Relaxed crystal structures

Sn6SiO8 (P63mc), relaxed in HSEsol:
{"group": "P6_3mc", "cell": {"a": 7.244, "c": 11.689}, "sites": [["Sn", "6c", 0.172, 0.828, 0], ["Sn", "6c", 0.4944, 0.5056, 0.2439], ["Si", "2b", "1/3", "2/3", 0.5002], ["O", "2b", "1/3", "2/3", 0.3602], ["O", "2b", "1/3", "2/3", 0.9786], ["O", "6c", 0.1929, 0.8071, 0.1753], ["O", "6c", 0.4565, 0.5435, 0.5475]]}
